Relaxed crystal structures

CsLu4F13 (Cm), relaxed in r2SCAN0:
{"group": "Cm", "cell": {"a": 13.539, "b": 7.906, "c": 16.767, "beta": 87.5}, "sites": [["Cs", "2a", 0.004, 0, 0.0062], ["Cs", "2a", 0.0151, 0, 0.2614], ["Cs", "2a", -0.0221, 0, 0.5233], ["Lu", "2a", 0.5138, 0, 0.127], ["Lu", "2a", 0.5156, 0, 0.377], ["Lu", "2a", 0.5357, 0, 0.8859], ["Lu", "2a", 0.4944, 0, 0.6223], ["Lu", "4b", 0.2726, 0.2628, 0.8748], ["Lu", "4b", 0.2495, 0.2642, 0.1247], ["Lu", "4b", 0.2509, 0.2642, 0.3783], ["Lu", "4b", 0.2282, 0.2631, 0.6318], ["F", "2a", 0.1869, 0, 0.6121], ["F", "2a", 0.2222, 0, 0.1052], ["F", "2a", 0.2206, 0, 0.3875], ["F", "2a", 0.2466, 0, 0.8977], ["F", "2a", 0.4828, 0, 0.0034], ["F", "2a", 0.472, 0, 0.5011], ["F", "2a", 0.5292, 0, 0.251], ["F", "2a", 0.6814, 0, 0.825], ["F", "2a", 0.6727, 0, 0.0824], ["F", "2a", 0.6752, 0, 0.345], ["F", "2a", 0.6481, 0, 0.5746], ["F", "2a", 0.8511, 0, 0.8798], ["F", "2a", 0.7998, 0, 0.6558], ["F", "2a", 0.8249, 0, 0.1579], ["F", "2a", 0.8408, 0, 0.3893], ["F", "4b", 0.0871, 0.2489, 0.1332], ["F", "4b", 0.0887, 0.2607, 0.4091], ["F", "4b", 0.0746, 0.2989, 0.6756], ["F", "4b", 0.1192, 0.282, 0.9231], ["F", "4b", 0.2289, 0.2289, 0.2528], ["F", "4b", 0.2467, 0.2042, 0.7541], ["F", "4b", 0.2646, 0.2631, 0.5055], ["F", "4b", 0.3001, 0.2766, 0.0013], ["F", "4b", 0.396, 0.1773, 0.1423], ["F", "4b", 0.4001, 0.1802, 0.3593], ["F", "4b", 0.4247, 0.1741, 0.8529], ["F", "4b", 0.3811, 0.1824, 0.6296]]}

LuInF6 (Fm-3m), relaxed in r2SCAN0:
{"group": "Fm-3m", "cell": {"a": 8.368}, "sites": [["Lu", "4a", 0, 0, 0], ["In", "4b", 0.5, 0.5, 0.5], ["F", "24e", 0.254, 0, 0]]}

Lu2MgTe4 (Fd-3m), relaxed in r2SCAN0:
{"group": "Fd-3m", "origin": 2, "cell": {"a": 12.365}, "sites": [["Lu", "16c", 0, 0, 0], ["Mg", "8b", 0.375, 0.375, 0.375], ["Te", "32e", 0.2447, 0.2447, 0.2447]]}

KLu3F10 (Fm-3m), relaxed in r2SCAN0:
{"group": "Fm-3m", "cell": {"a": 11.311}, "sites": [["K", "8c", 0.25, 0.25, 0.25], ["Lu", "24e", 0.2599, 0, 0], ["F", "32f", 0.3883, 0.3883, 0.3883], ["F", "48h", 0, 0.1657, 0.1657]]}

Lu2HgTe4 (Fd-3m), relaxed in r2SCAN0:
{"group": "Fd-3m", "origin": 2, "cell": {"a": 12.416}, "sites": [["Lu", "16c", 0, 0, 0], ["Hg", "8b", 0.375, 0.375, 0.375], ["Te", "32e", 0.2434, 0.2434, 0.2434]]}

Lu3Os3Ga8Sb (Pm-3m), relaxed in r2SCAN0:
{"group": "Pm-3m", "cell": {"a": 6.35}, "sites": [["Lu", "3c", 0, 0.5, 0.5], ["Os", "3d", 0.5, 0, 0], ["Ga", "8g", 0.2074, 0.2074, 0.2074], ["Sb", "1b", 0.5, 0.5, 0.5]]}
